Relaxed point defects in RbRu2O6 (P63/mcm)

Each is one defect in a periodic cell, named by the atoms that it adds and removes. Nearby atoms may have rearranged, and its site needn't be the most stable one. Unless it was free, the lattice is the bulk crystal's, which may come from another functional.

One O vacancy (O47Rb8Ru16, net moment 0.1 μB), relaxed in r2SCAN:
71
Lattice="-10.3304 0 0 5.1652 9.0788 0 0 0 -12.3469" pbc="T T T"
Ru -7.749 1.497 -12.344
Ru 0.002 3.056 -12.342
O -6.16 1.765 -11.32
O -0.992 1.768 -11.318
O -8.741 2.783 -11.313
O -3.578 2.765 -11.32
O -3.582 6.312 -11.322
O 1.584 6.306 -11.319
O -6.164 7.302 -11.317
O -1.001 7.315 -11.324
O -8.274 0.006 -11.248
O -5.684 4.535 -11.246
O -0.53 4.545 -11.245
O 2.068 9.075 -11.246
Rb -2.696 4.529 -9.317
Rb 2.604 4.619 -9.269
Rb -0.003 9.013 -9.317
Rb 5.13 9.067 -9.281
O -1.039 1.806 -7.278
O -6.187 7.266 -7.29
O -3.108 9.07 -7.282
O -3.179 0.003 -7.219
O -6.009 1.711 -7.187
O -5.669 4.501 -7.215
O -0.705 4.638 -7.196
O -3.564 6.296 -7.223
O 1.519 6.342 -7.22
O -0.984 7.424 -7.151
O -3.492 2.834 -7.149
O -8.884 2.533 -6.867
Ru -0.16 3.232 -6.252
Ru -2.532 1.414 -6.202
Ru -7.495 1.469 -6.244
Ru -5.202 6.052 -6.197
Ru 2.604 7.532 -6.197
Ru -2.679 7.58 -6.21
Ru -4.979 3.127 -6.065
Ru -0.018 6.244 -6.067
O 0.526 4.614 -5.152
O -4.245 7.376 -5.172
O 3.249 9.041 -5.169
O -4.026 1.782 -5.067
O -6.653 2.761 -5.145
O 3.562 6.273 -5.141
O -1.644 6.424 -5.074
O -7.408 0.159 -5.031
O -1.322 2.642 -5.031
O -4.547 4.596 -5.036
O 1.023 7.371 -5.038
Rb -7.691 4.576 -3.07
Rb -5.153 0.048 -3.044
Rb -2.494 4.547 -3.046
Rb -5.158 9.027 -3.029
O -7.228 0.005 -1.104
O -4.631 4.536 -1.101
O 0.526 4.544 -1.103
O 3.118 9.076 -1.1
O -4.158 1.764 -1.028
O 1.003 1.776 -1.031
O -6.744 2.772 -1.031
O -1.577 2.772 -1.026
O -1.584 6.313 -1.03
O 3.587 6.306 -1.032
O -4.166 7.311 -1.031
O 1.001 7.316 -1.028
Ru -2.574 1.488 0.001
Ru -5.16 3.043 -0.003
Ru -5.16 6.026 -0.003
Ru 0 6.034 -0.004
Ru -2.583 7.594 -0.003
Ru 2.587 7.585 -0.002
